Relaxed structures: P-3m1 HfS2(0001) on P21/c Ba2Bi2O5(100)

4 cells of HfS2(0001) on 1 of Ba2Bi2O5(100), with [1-100] along [001]; the film is strained by +3.9% and −3.5% in the plane and +0.3% along its normal. The learned potential PET-MAD placed the film on the substrate, for up to three pairs of terminations. DFT then relaxed up to 6 Å on each side of the interface, with the rest of the substrate held and the rest of the film rigid, and the same atoms of each slab alone.

The interface (12 Ba, 12 Bi, 16 Hf, 30 O and 32 S atoms), relaxed in r2SCAN+rVV10:
102
Lattice="6.07 0 0 0 7.5427 0 0 0 57.6" pbc="T T F"
O 1.804 7.068 7.196
Bi 3.827 6.725 7.599
Bi 0.98 4.936 7.75
O 2.829 5.273 8.864
O 3.885 0.668 9.017
O 0.858 3.203 9.03
O 5.747 5.824 9.113
Ba 1.096 0.698 9.387
Ba 4.251 3.17 9.522
Ba 4.249 6.971 11.338
Ba 1.201 4.37 11.373
O 1.421 6.91 11.743
O 5.733 1.786 11.753
O 2.713 2.034 11.791
O 4.399 4.449 11.797
Bi 1.514 0.923 13.105
Bi 4.549 2.849 13.105
O 3.368 0 14.022
O 0.333 3.771 14.022
Bi 2.187 4.694 14.939
Bi 5.221 6.62 14.939
O 5.338 0.665 16.262
O 2.303 3.107 16.262
O 4.019 5.541 16.28
O 0.984 5.773 16.28
Ba 2.496 0.582 16.667
Ba 5.531 3.19 16.667
Ba 2.555 4.353 18.592
Ba 5.59 6.961 18.592
O 1.033 1.77 18.978
O 4.068 2.001 18.978
O 5.784 4.436 18.997
O 2.748 6.878 18.997
Bi 2.865 0.923 20.32
Bi 5.9 2.849 20.32
O 4.719 0 21.236
O 1.684 3.771 21.236
Bi 3.538 4.694 22.153
Bi 0.503 6.62 22.153
O 0.638 0.648 23.48
O 3.643 3.137 23.503
O 5.375 5.552 23.493
O 2.328 5.787 23.47
Ba 0.781 3.186 23.833
Ba 3.843 0.583 23.861
Ba 0.812 6.893 25.766
Ba 3.862 4.347 25.917
O 5.33 1.951 26.099
O 1.125 4.4 26.142
O 2.328 1.612 26.186
O 4.146 6.838 26.201
Bi 3.98 0.967 27.44
Bi 1.014 2.817 27.474
O 3.005 3.39 28.442
S 1.986 1.196 29.938
S 5.456 3.407 29.928
S 1.983 5.635 29.853
S 5.169 7.163 30.043
Hf 3.054 3.44 30.431
Hf 0.125 5.286 31.536
Hf 0.085 1.522 31.577
Hf 3.174 7.142 31.562
S 1.286 3.405 32.64
S 4.016 5.103 32.631
S 3.997 1.658 32.657
S 1.047 7.162 32.962
S 1.971 1.495 35.793
S 5.006 3.38 35.793
S 1.971 5.266 35.793
S 5.006 7.152 35.793
Hf 5.986 1.496 37.227
Hf 2.951 3.382 37.227
Hf 5.986 5.267 37.227
Hf 2.951 7.153 37.227
S 3.926 1.496 38.661
S 0.891 3.381 38.661
S 3.926 5.267 38.661
S 0.891 7.153 38.661
S 1.971 1.495 41.696
S 5.006 3.38 41.696
S 1.971 5.266 41.696
S 5.006 7.152 41.696
Hf 5.986 1.496 43.13
Hf 2.951 3.382 43.13
Hf 5.986 5.267 43.13
Hf 2.951 7.153 43.13
S 3.926 1.496 44.564
S 0.891 3.381 44.564
S 3.926 5.267 44.564
S 0.891 7.153 44.564
S 1.833 1.489 47.574
S 4.869 3.375 47.574
S 1.833 5.261 47.574
S 4.869 7.146 47.574
Hf 5.847 1.485 49.005
Hf 2.812 3.371 49.005
Hf 5.847 5.256 49.005
Hf 2.812 7.142 49.005
S 3.788 1.491 50.439
S 0.753 3.377 50.439
S 3.788 5.263 50.439
S 0.753 7.148 50.439

The strained slab of P-3m1 HfS2(0001) alone (16 Hf and 32 S atoms), relaxed in r2SCAN+rVV10:
48
Lattice="6.07 0 0 0 7.5427 0 0 0 33.6" pbc="T T F"
S 2.12 1.474 6.545
S 5.156 3.36 6.545
S 2.122 5.244 6.544
S 5.156 7.131 6.545
Hf 0.063 1.472 7.979
Hf 3.097 3.359 7.978
Hf 0.064 5.244 7.978
Hf 3.099 7.13 7.979
S 4.073 1.475 9.408
S 1.038 3.361 9.409
S 4.074 5.247 9.408
S 1.038 7.133 9.408
S 1.95 1.468 12.41
S 4.985 3.353 12.41
S 1.95 5.239 12.41
S 4.985 7.125 12.41
Hf 5.965 1.469 13.844
Hf 2.93 3.355 13.844
Hf 5.965 5.24 13.844
Hf 2.93 7.126 13.844
S 3.905 1.469 15.278
S 0.87 3.354 15.278
S 3.905 5.24 15.278
S 0.87 7.126 15.278
S 1.95 1.468 18.312
S 4.985 3.353 18.312
S 1.95 5.239 18.312
S 4.985 7.125 18.312
Hf 5.965 1.469 19.746
Hf 2.93 3.355 19.746
Hf 5.965 5.24 19.746
Hf 2.93 7.126 19.746
S 3.905 1.469 21.18
S 0.87 3.354 21.18
S 3.905 5.24 21.18
S 0.87 7.126 21.18
S 1.813 1.462 24.191
S 4.848 3.348 24.191
S 1.813 5.234 24.191
S 4.848 7.119 24.191
Hf 5.827 1.458 25.622
Hf 2.792 3.344 25.622
Hf 5.827 5.229 25.622
Hf 2.792 7.115 25.622
S 3.767 1.464 27.056
S 0.732 3.35 27.056
S 3.767 5.236 27.056
S 0.732 7.121 27.056
